Relaxed crystal structures

CaVO2 (I41/amd), relaxed in r2SCAN+U:
{"group": "I4_1/amd", "origin": 1, "cell": {"a": 4.566, "c": 9.04}, "sites": [["Ca", "4a", 0, 0, 0], ["V", "4b", 0, 0, 0.5], ["O", "8e", 0, 0, 0.2609]]}
